Relaxed point defects in CuGePS (Pca21)

Each is one defect in a periodic cell, named by the atoms that it adds and removes. Nearby atoms may have rearranged, and its site needn't be the most stable one. Unless it was free, the lattice is the bulk crystal's, which may come from another functional.

Ge in place of one S atom (Cu16Ge17P16S15, charge -2), loosely relaxed in r2SCAN:
64
Lattice="-6.4753 -7.4856 6.1819 6.4753 -7.4856 6.1819 -6.4753 7.4856 6.1819" pbc="T T T"
S 0.504 -2.821 2.366
Ge -0.5 -0.956 3.024
P 2.698 -6.472 5.367
P -3.776 -6.441 5.368
S -3.686 -2.858 5.396
P -0.526 -1.021 5.392
P -3.753 1.009 5.392
S -0.501 -4.621 5.476
Ge -5.987 -6.537 6.118
Ge 0.467 -6.53 6.121
Cu -5.86 -2.827 6.125
Ge -2.751 -0.982 6.136
Ge -5.972 0.935 6.157
Cu 3.798 -4.757 6.271
Cu -2.657 -4.745 6.28
Cu 0.586 -2.733 6.28
Cu -2.656 2.744 6.271
Cu -5.893 4.742 6.272
P -2.746 -8.532 8.47
P 3.752 -8.465 8.478
P -5.983 -6.456 8.491
P 0.505 -6.447 8.485
Ge -5.817 -2.992 8.461
P -2.736 -1.1 8.496
P -6.012 1.072 8.502
S 0.456 -10.258 8.579
S -2.692 -4.698 8.566
S 3.76 -4.627 8.554
S 0.496 -2.798 8.559
S -2.787 2.804 8.557
Ge -6.909 -1.046 9.124
Ge -0.555 -8.371 9.245
Ge -3.749 -6.55 9.198
Ge 2.722 -6.489 9.203
Ge -0.496 -0.892 9.171
Ge -3.791 0.905 9.185
Cu 2.656 -10.206 9.307
Cu -3.822 -10.247 9.375
Cu -7.093 -4.766 9.4
Cu -0.543 -4.709 9.392
Cu -7.063 2.815 9.393
Cu -3.714 -2.802 9.482
P -7.008 -0.993 11.511
P -0.514 -1.032 11.543
S -0.533 -12.178 11.596
P -0.505 -8.558 11.608
P -3.744 -6.47 11.56
S -6.963 -4.627 11.643
S -10.208 -2.842 11.646
S -3.729 -10.314 11.654
S -0.48 -4.663 11.665
S -3.727 -2.832 11.725
Ge -5.976 -6.511 12.301
Ge -9.207 -0.947 12.279
Ge -2.727 -0.937 12.302
Ge -2.737 -8.44 12.351
Cu -2.642 -4.754 12.455
Cu -5.938 -2.697 12.483
P -2.736 -8.466 14.696
P -5.948 -6.368 14.652
S -2.729 -4.623 14.724
Ge -3.757 -6.489 15.372
Cu -3.813 -10.225 15.546
Cu -7.11 -4.686 15.508

Ge in place of one S atom (Cu16Ge17P16S15, charge -1, atomic moments summing to 0.6 μB), relaxed in r2SCAN:
64
Lattice="-6.4753 -7.4856 6.1819 6.4753 -7.4856 6.1819 -6.4753 7.4856 6.1819" pbc="T T T"
S 0.491 -2.833 2.369
Ge -0.502 -0.964 3.024
P -3.771 -6.443 5.378
P 2.704 -6.444 5.377
S -3.683 -2.853 5.397
P -0.522 -1.026 5.391
P -3.758 1.02 5.396
S -0.502 -4.623 5.473
Ge -5.989 -6.53 6.107
Ge 0.474 -6.519 6.115
Cu -5.846 -2.803 6.136
Ge -2.75 -0.973 6.118
Ge -5.979 0.943 6.149
Cu -2.654 -4.742 6.277
Cu 3.812 -4.736 6.281
Cu 0.587 -2.739 6.278
Cu -2.664 2.747 6.278
Cu -5.897 4.743 6.274
Ge -5.81 -2.999 8.446
P -2.735 -8.527 8.472
P 3.752 -8.477 8.476
P -5.972 -6.471 8.482
P 0.533 -6.428 8.475
P -2.751 -1.066 8.486
P -6.009 1.07 8.501
S 0.455 -10.266 8.567
S -2.691 -4.71 8.554
S 3.774 -4.612 8.564
S 0.493 -2.813 8.557
S -2.782 2.817 8.559
Ge -6.936 -1.027 9.131
Ge -0.53 -8.371 9.226
Ge -3.746 -6.558 9.205
Ge 2.753 -6.493 9.206
Ge -0.509 -0.928 9.187
Ge -3.791 0.937 9.195
Cu 2.64 -10.202 9.313
Cu -3.83 -10.239 9.372
Cu -7.076 -4.798 9.426
Cu -0.55 -4.716 9.384
Cu -7.083 2.798 9.389
Cu -3.662 -2.829 9.482
P -7.019 -0.98 11.531
S -0.521 -12.158 11.599
P -0.501 -8.544 11.586
P -3.747 -6.465 11.567
S -10.211 -2.835 11.649
P -0.525 -1.031 11.552
S -3.731 -10.312 11.651
S -0.488 -4.658 11.658
S -6.967 -4.64 11.668
S -3.738 -2.829 11.717
Ge -2.729 -8.443 12.332
Ge -5.975 -6.526 12.302
Ge -9.216 -0.944 12.287
Ge -2.744 -0.928 12.297
Cu -2.645 -4.75 12.461
Cu -5.939 -2.693 12.468
P -2.733 -8.485 14.683
P -5.976 -6.411 14.658
S -2.76 -4.631 14.733
Ge -3.756 -6.513 15.379
Cu -3.823 -10.224 15.55
Cu -7.1 -4.696 15.507

Ge in place of one Cu atom (Cu15Ge17P16S16, charge +3), loosely relaxed in r2SCAN:
64
Lattice="-6.4753 -7.4856 6.1819 6.4753 -7.4856 6.1819 -6.4753 7.4856 6.1819" pbc="T T T"
S 0.493 -2.843 2.375
Ge -0.506 -0.974 3.013
P -3.737 -6.456 5.373
P 2.735 -6.456 5.39
S -3.746 -2.832 5.448
P -0.519 -1.046 5.379
P -3.73 1.078 5.359
S -0.506 -4.64 5.462
Ge 0.501 -6.513 6.103
Ge -2.71 -0.851 6.147
Ge -5.917 1.034 6.141
Ge -5.918 -6.595 6.151
Cu -2.642 -4.754 6.291
Cu 3.793 -4.716 6.297
Ge -5.879 -2.821 6.252
Cu 0.568 -2.756 6.286
Cu -2.626 2.772 6.285
Cu -5.889 4.746 6.278
P -2.723 -8.537 8.468
P 3.748 -8.53 8.476
P -5.955 -6.467 8.49
P 0.52 -6.441 8.468
S -5.982 -2.826 8.54
P -2.725 -1.031 8.484
P -5.939 1.073 8.488
S -2.743 -4.658 8.556
S 3.733 -4.642 8.562
S 0.496 -2.849 8.558
S -2.746 2.844 8.562
Ge -0.477 -8.458 9.096
Ge -3.72 -6.544 9.198
Ge 2.75 -6.534 9.175
Ge -0.488 -0.972 9.197
Ge -7.026 -0.85 9.202
Ge -3.714 0.962 9.216
Cu 2.644 -10.272 9.343
Cu -3.829 -10.24 9.368
Cu -7.07 -4.757 9.367
Cu -0.588 -4.739 9.369
Cu -3.808 -2.769 9.362
Cu -7.064 2.764 9.373
P -0.558 -8.433 11.524
S -0.527 -12.121 11.616
S -3.758 -10.339 11.639
P -3.741 -6.463 11.564
S -6.96 -4.649 11.632
S -0.506 -4.645 11.645
S -3.733 -2.849 11.631
P -6.973 -1.034 11.552
P -0.523 -1.024 11.564
S -10.211 -2.844 11.661
Ge -2.82 -8.472 12.329
Ge -5.976 -6.531 12.292
Ge -9.209 -0.972 12.283
Ge -2.751 -0.971 12.295
Cu -5.881 -2.756 12.435
Cu -2.658 -4.74 12.462
P -2.757 -8.539 14.679
P -5.977 -6.461 14.664
S -2.74 -4.662 14.741
S -5.96 -2.856 14.711
Ge -3.753 -6.528 15.376
Cu -7.07 -4.697 15.502
Cu -3.838 -10.254 15.573

Ge in place of one Cu atom (Cu15Ge17P16S16, charge +1), relaxed in r2SCAN:
64
Lattice="-6.4753 -7.4856 6.1819 6.4753 -7.4856 6.1819 -6.4753 7.4856 6.1819" pbc="T T T"
S 0.482 -2.82 2.401
Ge -0.501 -0.928 3.023
S -3.408 -2.742 5.347
P 2.671 -6.457 5.388
P -3.785 -6.417 5.382
P -0.449 -0.983 5.385
P -3.735 1.089 5.374
S -0.492 -4.659 5.473
Ge -6.002 -6.662 6.095
Ge 0.47 -6.55 6.128
Ge -2.63 -0.817 6.132
Ge -5.935 0.959 6.144
Ge -5.756 -3.116 6.184
Cu -2.631 2.806 6.248
Cu -2.639 -4.747 6.296
Cu 0.577 -2.747 6.274
Cu -5.876 4.662 6.315
Cu 3.644 -4.707 6.355
P -2.732 -8.511 8.483
P 3.762 -8.479 8.451
P -5.959 -6.441 8.455
P 0.508 -6.449 8.487
S 0.49 -2.849 8.546
P -2.714 -1.006 8.481
P -5.957 1.06 8.497
S -2.797 2.866 8.517
S 0.493 -10.343 8.587
S -2.75 -4.631 8.555
S 3.724 -4.622 8.593
S -6.01 -2.776 8.644
Ge -0.495 -8.445 9.179
Ge -3.728 -6.521 9.193
Ge 2.737 -6.516 9.192
Ge -0.484 -0.968 9.2
Ge -7.02 -0.877 9.245
Ge -3.732 0.979 9.212
Cu 2.666 -10.224 9.288
Cu -3.832 -10.219 9.372
Cu -7.057 -4.734 9.37
Cu -0.587 -4.731 9.373
Cu -3.812 -2.734 9.369
Cu -7.066 2.765 9.381
S -0.808 -12.505 11.496
S -3.741 -10.297 11.645
P -0.526 -8.487 11.563
P -3.688 -6.432 11.556
S -0.476 -4.679 11.648
S -6.944 -4.647 11.644
S -3.747 -2.81 11.648
P -0.512 -1.155 11.56
P -7.027 -1.038 11.597
S -10.223 -2.801 11.652
Ge -2.756 -8.433 12.323
Ge -5.906 -6.509 12.278
Ge -9.239 -0.924 12.305
Ge -2.73 -0.934 12.275
Cu -2.636 -4.691 12.446
Cu -5.898 -2.746 12.473
P -5.951 -6.467 14.634
P -2.748 -8.501 14.681
S -2.734 -4.642 14.723
Ge -3.745 -6.501 15.38
Cu -7.118 -4.763 15.436
Cu -3.843 -10.215 15.563

S in place of one P atom (Cu40Ge40P39S41, charge +1), relaxed in r2SCAN:
160
Lattice="0 14.9712 0 6.4753 7.4856 -12.3637 -12.9505 7.4856 -6.1819" pbc="T T T"
P -2.729 13.94 -16.259
S -5.911 15.948 -16.293
P -2.724 21.439 -16.252
P -5.962 23.497 -16.25
S -2.75 17.839 -16.178
S -5.971 19.619 -16.169
S -2.736 25.307 -16.168
S -5.972 27.121 -16.171
Ge -7.039 13.957 -15.495
Ge -0.488 14.012 -15.527
Ge -3.638 15.947 -15.491
Ge -6.969 21.505 -15.53
Ge -0.494 21.504 -15.532
Ge -3.732 23.424 -15.53
Cu -3.808 12.228 -15.355
Cu -7.057 17.726 -15.364
Cu -0.583 17.716 -15.359
Cu -3.82 19.731 -15.354
Cu -7.06 25.209 -15.354
Cu -0.575 25.201 -15.351
P -0.507 13.93 -13.159
P 2.722 16 -13.161
P -6.988 21.415 -13.164
P -0.518 21.424 -13.164
P -3.753 23.49 -13.163
P 2.715 23.489 -13.169
S -0.503 10.324 -13.07
S -3.735 12.13 -13.074
S 2.738 12.129 -13.074
P -6.989 13.926 -13.138
P -3.746 16.005 -13.139
S -6.976 17.79 -13.093
S -0.509 17.798 -13.076
S -3.737 19.62 -13.074
S 2.724 19.606 -13.076
S -6.981 25.29 -13.071
Ge 3.709 21.497 -12.458
Ge -9.23 14.018 -12.428
Ge -2.734 14.008 -12.432
Ge 3.732 14.015 -12.44
Ge -5.982 15.922 -12.432
Ge 0.494 15.92 -12.432
Ge -9.217 21.5 -12.441
Ge -2.745 21.506 -12.437
Ge -5.983 23.405 -12.442
Ge 0.486 23.41 -12.437
Cu -2.667 10.233 -12.274
Cu 3.802 10.233 -12.276
Cu -5.889 12.209 -12.267
Cu 0.579 12.216 -12.266
Cu -9.15 17.722 -12.282
Cu -2.67 17.727 -12.268
Cu 3.812 17.717 -12.273
Cu -5.9 19.693 -12.279
Cu 0.557 19.697 -12.278
Cu -9.153 25.208 -12.277
P 0.501 8.532 -10.067
P -9.198 13.947 -10.063
P -2.716 13.942 -10.065
P 3.754 13.944 -10.073
P -5.957 16.005 -10.066
P 0.515 16.013 -10.063
P -9.194 21.427 -10.072
P -2.724 21.429 -10.069
P 3.717 21.435 -10.086
P -5.959 23.488 -10.074
S -9.215 10.334 -9.988
S -2.741 10.332 -9.988
S 3.754 10.312 -9.99
S -5.975 12.134 -9.983
S 0.51 12.135 -9.978
S -9.214 17.817 -9.992
S -2.736 17.819 -9.985
S 3.736 17.817 -9.987
S -5.972 19.615 -9.991
S 0.504 19.629 -9.986
Ge -3.731 8.446 -9.35
Ge -6.962 21.5 -9.353
Ge -10.201 23.417 -9.363
Ge 2.725 8.454 -9.341
Ge -6.965 14.019 -9.345
Ge -0.485 14.019 -9.343
Ge -10.209 15.935 -9.35
Ge -3.724 15.932 -9.347
Ge 2.746 15.932 -9.346
Ge -0.496 21.511 -9.344
Cu -7.054 10.229 -9.189
Cu -0.59 10.248 -9.173
Cu -10.287 12.23 -9.179
Cu -3.808 12.228 -9.18
Cu 2.683 12.222 -9.182
Cu -7.055 17.718 -9.189
Cu -0.581 17.733 -9.176
Cu -10.286 19.714 -9.178
Cu -3.808 19.713 -9.179
Cu 2.662 19.715 -9.173
P -0.517 6.452 -6.976
P -10.215 8.526 -6.983
P -3.756 8.512 -6.983
P 2.716 8.516 -6.976
P -6.985 13.932 -6.976
P -0.513 13.936 -6.973
P -10.227 16.01 -6.981
P -3.749 16.005 -6.979
P 2.72 16 -6.978
P -6.989 21.41 -6.981
S 2.734 4.647 -6.889
S -6.979 10.309 -6.902
S -0.513 10.326 -6.887
S -10.205 12.141 -6.895
S -3.746 12.134 -6.896
S 2.737 12.132 -6.898
S -6.979 17.799 -6.903
S -0.504 17.812 -6.889
S -10.223 19.616 -6.89
S -3.743 19.616 -6.894
Ge -12.469 8.449 -6.371
Ge -2.747 6.528 -6.257
Ge -5.983 8.427 -6.258
Ge 0.483 8.442 -6.253
Ge -9.214 14.028 -6.256
Ge -2.746 14.015 -6.259
Ge -12.455 15.923 -6.254
Ge -5.98 15.921 -6.258
Ge 0.488 15.928 -6.253
Ge -9.222 21.497 -6.268
Cu 0.573 4.736 -6.088
Cu -9.132 10.247 -6.099
Cu -2.678 10.238 -6.098
Cu -12.352 12.248 -6.089
Cu -5.91 12.2 -6.097
Cu 0.577 12.215 -6.091
Cu -9.131 17.723 -6.093
Cu -2.664 17.727 -6.09
Cu -12.393 19.684 -6.104
Cu -5.908 19.687 -6.096
P -2.726 6.455 -3.888
P -5.964 8.514 -3.888
P 0.511 8.52 -3.887
P -2.727 13.937 -3.889
P -5.961 16.005 -3.889
P 0.512 16.005 -3.882
S -5.979 4.641 -3.804
S 0.5 4.646 -3.796
S -2.746 10.328 -3.807
S -5.988 12.125 -3.805
S 0.502 12.123 -3.801
S -2.728 17.815 -3.796
Ge -0.495 6.533 -3.167
Ge -3.733 8.443 -3.167
Ge -0.49 14.006 -3.179
Ge -3.729 15.93 -3.174
Cu -0.563 2.755 -2.974
Cu -3.818 4.74 -2.996
Cu -0.586 10.229 -3.001
Cu -3.825 12.224 -2.999
P -0.515 6.456 -0.8
P -0.528 13.919 -0.797
S -0.506 2.864 -0.679
S -0.509 10.314 -0.716

Ge in place of one P atom (Cu40Ge41P39S40, charge -1), relaxed in r2SCAN:
160
Lattice="0 14.9712 0 6.4753 7.4856 -12.3637 -12.9505 7.4856 -6.1819" pbc="T T T"
P -2.725 21.43 -16.25
P -5.958 23.512 -16.253
P -2.71 13.959 -16.237
Ge -6.042 16.164 -16.207
S -2.672 17.825 -16.155
S -5.977 19.645 -16.161
S -2.734 25.313 -16.164
S -5.992 27.07 -16.165
Ge -6.943 14.029 -15.547
Ge -0.486 14.011 -15.539
Ge -3.738 15.952 -15.548
Ge -6.963 21.529 -15.535
Ge -0.491 21.506 -15.531
Ge -3.725 23.426 -15.537
Cu -3.83 12.245 -15.367
Cu -3.797 19.702 -15.363
Cu -0.576 25.212 -15.352
Cu -0.53 17.737 -15.339
Cu -7.2 17.928 -15.268
Cu -7.066 25.204 -15.349
P -7.004 13.926 -13.168
P -0.518 13.938 -13.167
P -3.742 15.999 -13.169
P 2.725 16.001 -13.165
P -6.985 21.43 -13.166
P -0.512 21.42 -13.162
P -3.754 23.489 -13.166
P 2.73 23.482 -13.16
S -0.505 10.314 -13.071
S -3.738 12.138 -13.076
S 2.727 12.137 -13.071
S -0.494 17.811 -13.059
S -3.734 19.617 -13.073
S 2.745 19.622 -13.067
S -6.979 25.297 -13.065
S -6.988 17.833 -13.012
Ge -5.984 15.917 -12.457
Ge -9.214 14.012 -12.43
Ge -2.745 14.024 -12.437
Ge 3.734 14.015 -12.44
Ge 0.494 15.919 -12.44
Ge -9.212 21.502 -12.438
Ge -2.743 21.504 -12.442
Ge 3.753 21.502 -12.425
Ge -5.984 23.413 -12.435
Ge 0.499 23.404 -12.438
Cu -2.672 10.238 -12.277
Cu 3.82 10.238 -12.286
Cu -5.896 12.227 -12.265
Cu 0.56 12.216 -12.275
Cu -9.16 17.72 -12.272
Cu -2.667 17.718 -12.272
Cu 3.814 17.717 -12.273
Cu -5.885 19.728 -12.26
Cu 0.587 19.711 -12.264
Cu -9.153 25.207 -12.28
P 0.513 8.515 -10.068
P -9.201 13.938 -10.063
P -2.731 13.942 -10.069
P 3.752 13.948 -10.071
P -5.968 16 -10.083
P 0.507 16.003 -10.071
P -9.195 21.422 -10.072
P -2.73 21.43 -10.073
P 3.751 21.406 -10.057
P -5.963 23.487 -10.066
S -9.216 10.332 -9.994
S -2.746 10.328 -9.989
S 3.667 10.35 -10.003
S -5.977 12.128 -9.976
S 0.48 12.136 -9.986
S -9.226 17.814 -9.98
S -2.75 17.811 -9.983
S 3.728 17.813 -9.984
S -5.977 19.618 -9.972
S 0.476 19.612 -9.981
Ge 2.747 8.428 -9.354
Ge -3.746 15.926 -9.354
Ge 2.736 15.928 -9.352
Ge -10.196 23.412 -9.355
Ge -3.735 8.444 -9.348
Ge -6.968 14.016 -9.348
Ge -0.505 14.022 -9.349
Ge -10.209 15.926 -9.345
Ge -6.969 21.502 -9.339
Ge -0.501 21.504 -9.349
Cu -7.061 10.227 -9.183
Cu -0.59 10.228 -9.182
Cu -10.288 12.223 -9.167
Cu -3.812 12.226 -9.178
Cu 2.638 12.249 -9.178
Cu -7.062 17.709 -9.185
Cu -0.595 17.711 -9.18
Cu -10.291 19.715 -9.17
Cu -3.811 19.714 -9.18
Cu 2.639 19.701 -9.181
P -0.518 6.448 -6.98
P -10.238 8.518 -7.001
P -3.756 8.513 -6.98
P 2.723 8.509 -6.983
P -6.995 13.932 -6.977
P -0.519 13.934 -6.982
P -10.224 16.001 -6.976
P -3.763 15.996 -6.986
P 2.724 15.998 -6.985
P -7 21.421 -6.97
S 2.733 4.647 -6.896
S -6.974 10.314 -6.897
S -0.504 10.316 -6.895
S -10.219 12.12 -6.883
S -3.743 12.132 -6.895
S 2.734 12.137 -6.895
S -6.98 17.801 -6.897
S -0.512 17.799 -6.894
S -10.218 19.625 -6.885
S -3.744 19.621 -6.897
Ge -2.745 6.529 -6.254
Ge 0.496 8.434 -6.258
Ge -9.226 14.007 -6.255
Ge -2.747 14.015 -6.26
Ge -12.457 15.925 -6.257
Ge -5.989 15.919 -6.25
Ge 0.495 15.918 -6.26
Ge -12.464 8.449 -6.249
Ge -5.984 8.433 -6.248
Ge -9.231 21.515 -6.241
Cu 0.573 4.728 -6.099
Cu -9.13 10.218 -6.082
Cu -2.671 10.236 -6.1
Cu -12.399 12.193 -6.101
Cu -5.91 12.21 -6.094
Cu 0.573 12.218 -6.096
Cu -9.138 17.727 -6.09
Cu -2.686 17.721 -6.104
Cu -12.396 19.701 -6.094
Cu -5.91 19.696 -6.093
P -2.716 6.453 -3.886
P -5.951 8.521 -3.88
P 0.515 8.523 -3.89
P -2.724 13.941 -3.896
P -5.962 16.012 -3.882
P 0.523 16 -3.899
S -5.958 4.643 -3.801
S 0.508 4.658 -3.817
S -2.733 10.329 -3.809
S -5.953 12.148 -3.803
S 0.502 12.135 -3.812
S -2.749 17.811 -3.818
Ge -0.488 6.536 -3.167
Ge -3.723 8.443 -3.17
Ge -0.498 14.017 -3.175
Ge -3.731 15.925 -3.166
Cu -0.577 2.757 -3.059
Cu -3.803 4.742 -2.989
Cu -0.57 10.24 -3.001
Cu -3.799 12.227 -2.985
S -0.513 2.838 -0.779
P -0.511 6.448 -0.798
P -0.503 13.948 -0.822
S -0.504 10.316 -0.721
